Relaxed structures from a DFT study of C2H4 adsorbed on Co/Si-terminated CoSi(100) precovered with 15.4 Si per nm²

They can include metastable forms and reference structures, such as a clean host or a free molecule. Learned potentials proposed many of the starting structures, and made any amorphous part.

A slab (C2Co48H4Si66), relaxed in rev-vdW-DF2 with the first 48 atoms held:
120
Lattice="12.4992 0 0 -3.1248 9.3744 0 0 0 25" pbc="T T F"
Co 0 2.219 6
Co 6.25 2.219 6
Co 3.125 5.344 6
Co 9.374 5.344 6
Co 0 8.469 6
Co 6.25 8.469 6
Si 0.983 0 6.055
Si 7.232 0 6.055
Si 4.107 3.125 6.055
Si 10.357 3.125 6.055
Si 0.983 6.25 6.055
Si 7.232 6.25 6.055
Si 4.687 0.58 6.874
Si 10.937 0.58 6.874
Co 2.468 1.562 6.929
Co 8.718 1.562 6.929
Si 1.562 3.704 6.874
Si 7.812 3.704 6.874
Co -0.657 4.687 6.929
Co 5.593 4.687 6.929
Si -1.562 6.829 6.874
Si 4.687 6.829 6.874
Co 2.468 7.812 6.929
Co 8.718 7.812 6.929
Co 4.687 2.468 8.21
Co 10.937 2.468 8.21
Co 1.562 5.593 8.21
Co 7.812 5.593 8.21
Co -1.562 8.718 8.21
Co 4.687 8.718 8.21
Si 0.58 1.562 8.264
Si 6.829 1.562 8.264
Si 3.704 4.687 8.264
Si 9.954 4.687 8.264
Si 0.58 7.812 8.264
Si 6.829 7.812 8.264
Co 5.344 0 9.139
Co 11.594 0 9.139
Si 3.125 0.983 9.084
Si 9.374 0.983 9.084
Co 2.219 3.125 9.139
Co 8.469 3.125 9.139
Si 0 4.107 9.084
Si 6.25 4.107 9.084
Co -0.906 6.25 9.139
Co 5.344 6.25 9.139
Si 3.125 7.232 9.084
Si 9.374 7.232 9.084
Co 0.008 2.209 10.432
Co 6.243 2.201 10.443
Co 3.135 5.342 10.436
Co 9.366 5.332 10.432
Co 0.008 8.469 10.447
Co 6.255 8.462 10.425
Si 0.998 0.005 10.486
Si 7.236 0.006 10.471
Si 4.114 3.124 10.482
Si 10.358 3.125 10.474
Si 0.984 6.263 10.475
Si 7.238 6.253 10.485
Si 4.696 0.579 11.296
Si 10.943 0.582 11.278
Co 8.729 1.556 11.349
Si 1.564 3.703 11.282
Si 7.807 3.702 11.281
Co -0.659 4.69 11.327
Si -1.569 6.847 11.268
Si 4.709 6.815 11.282
Co 8.733 7.837 11.335
Co 2.503 1.572 11.363
Co 5.603 4.689 11.356
Co 2.464 7.834 11.366
Co 1.593 5.549 12.637
Co 4.742 8.669 12.622
Si 6.824 1.5 12.748
Si 0.627 1.574 12.687
Co 4.692 2.416 12.694
Co 10.968 2.411 12.666
Si 3.731 4.641 12.729
Co 7.804 5.585 12.666
Si 6.869 7.825 12.708
Co -1.521 8.734 12.682
Si 9.939 4.624 12.754
Si 0.593 7.781 12.787
Si 3.15 7.101 13.422
Si 9.378 7.145 13.443
Si 3.161 0.906 13.53
Si 9.349 0.921 13.512
Co 8.424 3.056 13.521
Si 6.28 3.992 13.492
Si -0.057 4.099 13.463
Co -1.002 6.214 13.458
Co 11.603 0.015 13.66
Co 2.123 3.141 13.659
Co 5.356 6.214 13.664
Co 2.287 9.226 13.829
Si 11.564 2.01 14.891
Si 4.598 8.669 14.878
Si 4.548 2.737 15.04
Si 1.971 5.454 14.977
Si 7.474 6.224 15.006
Si -1.989 9.33 15.013
Si 8.882 4.366 15.392
Si 4.256 5.077 15.423
Si -0.706 7.362 15.399
Si -1.304 5.12 15.582
Si 1.6 7.806 15.557
Si 8.188 2.156 15.68
Si 6.088 1.053 15.781
Si 2.359 1.889 15.791
Si 0.664 3.575 15.825
Si 9.991 0.573 15.926
Si 8.516 8.223 15.903
Si 5.511 6.871 16.269
C 2.2 8.198 17.337
C 5.623 0.323 17.487
H 3.104 7.596 17.528
H 4.72 0.865 17.816
H 1.426 7.846 18.041
H 6.414 0.521 18.228

A slab (C2Co48H4Si66), relaxed in rev-vdW-DF2 with the first 48 atoms held:
120
Lattice="12.4992 0 0 -3.1248 9.3744 0 0 0 25" pbc="T T F"
Co 0 2.219 6
Co 6.25 2.219 6
Co 3.125 5.344 6
Co 9.374 5.344 6
Co 0 8.469 6
Co 6.25 8.469 6
Si 0.983 0 6.055
Si 7.232 0 6.055
Si 4.107 3.125 6.055
Si 10.357 3.125 6.055
Si 0.983 6.25 6.055
Si 7.232 6.25 6.055
Si 4.687 0.58 6.874
Si 10.937 0.58 6.874
Co 2.468 1.562 6.929
Co 8.718 1.562 6.929
Si 1.562 3.704 6.874
Si 7.812 3.704 6.874
Co -0.657 4.687 6.929
Co 5.593 4.687 6.929
Si -1.562 6.829 6.874
Si 4.687 6.829 6.874
Co 2.468 7.812 6.929
Co 8.718 7.812 6.929
Co 4.687 2.468 8.21
Co 10.937 2.468 8.21
Co 1.562 5.593 8.21
Co 7.812 5.593 8.21
Co -1.562 8.718 8.21
Co 4.687 8.718 8.21
Si 0.58 1.562 8.264
Si 6.829 1.562 8.264
Si 3.704 4.687 8.264
Si 9.954 4.687 8.264
Si 0.58 7.812 8.264
Si 6.829 7.812 8.264
Co 5.344 0 9.139
Co 11.594 0 9.139
Si 3.125 0.983 9.084
Si 9.374 0.983 9.084
Co 2.219 3.125 9.139
Co 8.469 3.125 9.139
Si 0 4.107 9.084
Si 6.25 4.107 9.084
Co -0.906 6.25 9.139
Co 5.344 6.25 9.139
Si 3.125 7.232 9.084
Si 9.374 7.232 9.084
Co -0.008 2.219 10.417
Co 6.261 2.212 10.44
Co 3.143 5.35 10.437
Co 9.365 5.324 10.434
Co 0.004 8.454 10.421
Co 6.241 8.455 10.443
Si 0.988 0.008 10.469
Si 4.124 3.137 10.487
Si 10.351 3.132 10.477
Si 7.232 6.239 10.492
Si 0.993 6.26 10.466
Si 4.106 9.365 10.508
Si 4.688 0.592 11.26
Si 10.961 0.563 11.281
Co 2.475 1.59 11.302
Si 1.564 3.714 11.262
Si 7.814 3.69 11.308
Co -0.658 4.696 11.346
Si -1.564 6.831 11.271
Si 4.697 6.828 11.329
Co 8.726 7.797 11.336
Co 8.706 1.562 11.382
Co 5.619 4.699 11.366
Co 2.499 7.798 11.354
Co 10.949 2.439 12.628
Co 1.596 5.559 12.63
Co -1.552 8.723 12.604
Si 0.6 1.603 12.724
Co 4.721 2.487 12.67
Si 3.751 4.691 12.741
Co 7.825 5.525 12.693
Si 0.578 7.748 12.732
Si 6.869 7.764 12.72
Si 6.836 1.527 12.805
Si 9.946 4.649 12.756
Co 4.727 8.665 12.766
Si 9.441 0.837 13.417
Si 3.141 0.915 13.393
Co 2.124 9.332 13.42
Co 2.213 3.133 13.523
Si -0.005 4.018 13.468
Si 6.275 3.993 13.53
Co -0.969 6.202 13.537
Si 9.397 7.122 13.46
Si 3.107 7.21 13.581
Co 8.54 9.314 13.559
Co 5.365 6.157 13.724
Co 8.473 3.019 13.86
Si 1.226 0.038 14.921
Si 10.632 2.642 14.897
Si 1.876 5.243 14.877
Si 7.456 6.114 15.009
Si 3.819 2.922 15.239
Si 5.012 8.918 15.18
Si 5.274 1.123 15.327
Si -0.322 7.643 15.276
Si 4.172 5.237 15.506
Si 10.43 0.358 15.595
Si 7.466 1.815 15.629
Si 2.018 8.151 15.613
Si 1.624 2.243 15.703
Si 8.905 4.402 15.76
Si -1.627 5.756 15.799
Si 8.842 8.005 15.832
Si 0.033 4.038 15.94
Si 5.596 6.893 16.329
C 7.62 2.559 17.399
C 8.7 3.639 17.497
H 6.625 3 17.587
H 9.671 3.207 17.792
H 7.752 1.744 18.131
H 8.454 4.423 18.232
